Relaxed point defects in Ba2La2O5 (Pnma)

Each is one defect in a periodic cell, named by the atoms that it adds and removes. Nearby atoms may have rearranged, and its site needn't be the most stable one. Unless it was free, the lattice is the bulk crystal's, which may come from another functional.

La in place of one O atom (Ba16La17O39, charge +5), loosely relaxed in r2SCAN:
72
Lattice="-6.5805 0 6.5788 6.5805 0 6.5788 0 17.2249 0" pbc="T T T"
La 0.046 0.102 0.047
O 0.079 6.288 0.522
O -0.418 2.493 0.751
O 1.49 16.787 1.84
O 0.34 12.875 2.253
Ba 0.327 6.517 3.131
Ba 0.271 1.857 3.249
O -3.155 10.999 3.26
Ba -0.248 15.392 3.344
La -3.322 0.016 3.383
Ba -0.437 10.556 3.428
La 3.335 8.58 3.48
La -2.839 4.104 3.589
O 2.669 10.945 3.879
O -2.94 14.809 3.928
O 3.636 14.727 3.966
O -0.537 4.328 4.202
O -1.411 8.28 4.708
La 2.413 13.163 4.743
O -1.438 0.418 4.795
O -4.617 8.288 4.881
O 1.856 0.338 5.165
O -4.784 0.672 5.15
O 2.043 7.996 5.258
O 2.599 4.313 5.638
O -3.813 4.293 5.684
Ba -2.964 10.312 5.726
O 0.647 14.312 5.687
O -0.246 10.821 6.148
La -6.096 4.182 6.261
La 0.347 4.325 6.336
O -5.838 11.134 6.263
Ba 3.884 6.396 6.527
La 0.194 8.396 6.48
La -6.285 8.637 6.545
La 0.013 0.047 6.625
Ba -3.592 15.224 6.563
Ba 3.243 15.774 6.565
Ba -3.008 1.859 6.706
Ba 3.552 2.017 6.67
Ba -3.145 6.607 6.702
La 6.04 13.039 6.664
Ba 3.193 10.267 6.799
O 3.614 12.933 6.857
O -2.77 12.697 7.141
La -0.477 12.892 7.07
O -0.285 2.383 7.215
O -0.525 6.303 7.325
O -4.253 9.214 7.961
O -1.785 16.61 8.02
O 5.063 8.924 8.054
La -4.378 11.604 8.246
O 4.828 16.907 8.179
O 1.507 8.851 8.356
O 1.492 16.597 8.41
O 3.108 5.971 9.008
O 0.65 12.88 9.11
O 2.875 2.345 9.19
O -3.616 2.364 9.229
La 2.935 13.178 9.247
O -3.586 6.337 9.303
La 3.435 8.169 9.649
Ba 0.206 1.898 9.812
Ba 0.318 6.555 9.827
La -3.275 17.184 9.841
Ba -0.287 15.318 9.989
La -2.961 4.255 10.134
Ba 0.499 10.467 10.131
O -0.713 4.32 10.853
O -1.203 8.5 11.166
O -1.492 0.396 11.39
O 0.285 14.901 12.575
